Relaxed surfaces of CsBa2Ir2Si7 (Cmcm)

Miller indices refer to the conventional cell with roughly a = 4.4 Å, b = 56.3 Å, c = 4.3 Å. A slab's termination, or an adsorbate's site, needn't be the most stable one. Unless it was free, the lattice is the bulk crystal's, which may come from another functional.

A (010) slab (4 Ba, 2 Cs, 4 Ir and 14 Si atoms), relaxed in PBEsol:
24
Lattice="4.3276 0 0 0 4.4176 0 0 0 40.5892" pbc="T T F"
Cs 3.246 2.209 8.164
Si 1.082 0 9.839
Si 3.246 0 11.092
Si 1.082 2.209 11.068
Ir 3.246 2.209 12.142
Ba 1.082 0 13.58
Si 3.246 2.209 14.572
Si 3.246 0 16.04
Si 1.082 2.209 16.028
Ir 1.082 0 17.103
Ba 3.246 2.209 18.515
Si 1.082 0 19.542
Si 3.246 0 21.047
Ba 1.082 2.209 22.075
Ir 3.246 0 23.486
Si 1.082 0 24.549
Si 3.246 2.209 24.562
Si 1.082 2.209 26.018
Ba 3.246 0 27.009
Ir 1.082 2.209 28.447
Si 1.082 0 29.498
Si 3.246 2.209 29.522
Si 3.246 0 30.75
Cs 1.082 2.209 32.425

A (010) slab with Ba2Si2 beyond the crystal's formula (14 Ba, 6 Cs, 12 Ir and 44 Si atoms), relaxed in PBEsol:
76
Lattice="4.4176 0 0 0 8.6552 0 0 0 56.9002" pbc="T T F"
Cs 0 7.581 7.713
Ba 0 3.253 8.25
Si 2.209 1.095 9.375
Si 2.209 5.412 9.375
Si 0 1.079 10.649
Si 0 5.427 10.649
Si 2.209 7.581 10.621
Si 2.209 3.253 10.699
Ir 0 3.253 11.732
Ir 0 7.581 11.702
Ba 2.209 1.081 13.088
Ba 2.209 5.425 13.089
Si 0 7.581 14.141
Si 0 3.252 14.168
Si 0 1.094 15.64
Si 0 5.4 15.641
Ba 2.209 3.246 16.678
Ba 2.209 7.574 16.658
Ir 0 1.081 18.079
Ir 0 5.411 18.079
Si 0 3.246 19.145
Si 0 7.574 19.143
Si 2.209 1.076 19.156
Si 2.209 5.415 19.156
Si 2.209 3.246 20.611
Si 2.209 7.574 20.614
Ba 0 1.082 21.603
Ba 0 5.41 21.603
Ir 2.209 3.246 23.042
Ir 2.209 7.573 23.044
Si 2.209 1.082 24.116
Si 0 3.246 24.09
Si 2.209 5.409 24.116
Si 0 7.574 24.092
Si 0 1.083 25.351
Si 0 5.409 25.351
Cs 2.209 3.246 26.998
Cs 2.209 7.573 26.997
Cs 0 1.082 29.902
Cs 0 5.409 29.903
Si 2.209 3.245 31.549
Si 2.209 7.574 31.549
Si 2.209 1.082 32.81
Si 0 3.245 32.784
Si 2.209 5.409 32.809
Si 0 7.573 32.784
Ir 0 1.082 33.859
Ir 0 5.409 33.857
Ba 2.209 3.245 35.297
Ba 2.209 7.573 35.297
Si 0 1.082 36.29
Si 0 5.409 36.286
Si 0 3.251 37.744
Si 0 7.568 37.744
Si 2.209 1.082 37.756
Si 2.209 5.409 37.757
Ir 2.209 3.247 38.821
Ir 2.209 7.572 38.821
Ba 0 1.082 40.222
Ba 0 5.409 40.242
Si 2.209 3.234 41.26
Si 2.209 7.583 41.26
Si 2.209 1.075 42.732
Si 2.209 5.402 42.759
Ba 0 3.246 43.812
Ba 0 7.558 43.812
Ir 2.209 1.074 45.168
Ir 2.209 5.402 45.198
Si 0 1.074 46.201
Si 2.209 3.248 46.251
Si 0 5.402 46.279
Si 2.209 7.555 46.251
Si 0 3.233 47.525
Si 0 7.571 47.525
Ba 2.209 1.074 48.65
Cs 2.209 5.402 49.188

A (010) slab with Ba6Ir4Si14 beyond the crystal's formula (10 Ba, 2 Cs, 8 Ir and 28 Si atoms), relaxed in PBEsol:
48
Lattice="4.4176 0 0 0 8.6552 0 0 0 40.5892" pbc="T T F"
Cs 2.209 1.082 8.129
Ba 2.209 5.41 8.669
Si 0 3.254 9.789
Si 0 7.564 9.789
Si 0 1.082 11.057
Si 2.209 3.236 11.075
Si 0 5.409 11.134
Si 2.209 7.583 11.074
Ir 2.209 1.082 12.113
Ir 2.209 5.409 12.139
Ba 0 3.24 13.59
Ba 0 7.579 13.59
Si 2.209 1.082 14.559
Si 2.209 5.409 14.577
Si 0 1.082 16.036
Si 2.209 3.244 16.028
Si 0 5.409 16.04
Si 2.209 7.574 16.028
Ir 0 3.244 17.104
Ir 0 7.575 17.104
Ba 2.209 1.082 18.514
Ba 2.209 5.409 18.515
Si 0 3.245 19.544
Si 0 7.574 19.545
Si 0 1.082 21.045
Si 0 5.409 21.044
Ba 2.209 3.246 22.075
Ba 2.209 7.573 22.074
Ir 0 1.084 23.485
Ir 0 5.408 23.486
Si 0 7.574 24.549
Si 2.209 1.083 24.561
Si 0 3.246 24.553
Si 2.209 5.409 24.561
Si 2.209 3.246 26.03
Si 2.209 7.573 26.012
Ba 0 1.088 26.999
Ba 0 5.404 27
Ir 2.209 3.246 28.477
Ir 2.209 7.573 28.45
Si 2.209 1.092 29.515
Si 0 3.246 29.532
Si 2.209 5.399 29.515
Si 0 7.574 29.455
Si 0 1.073 30.8
Si 0 5.418 30.8
Ba 2.209 7.573 31.92
Cs 2.209 3.245 32.46
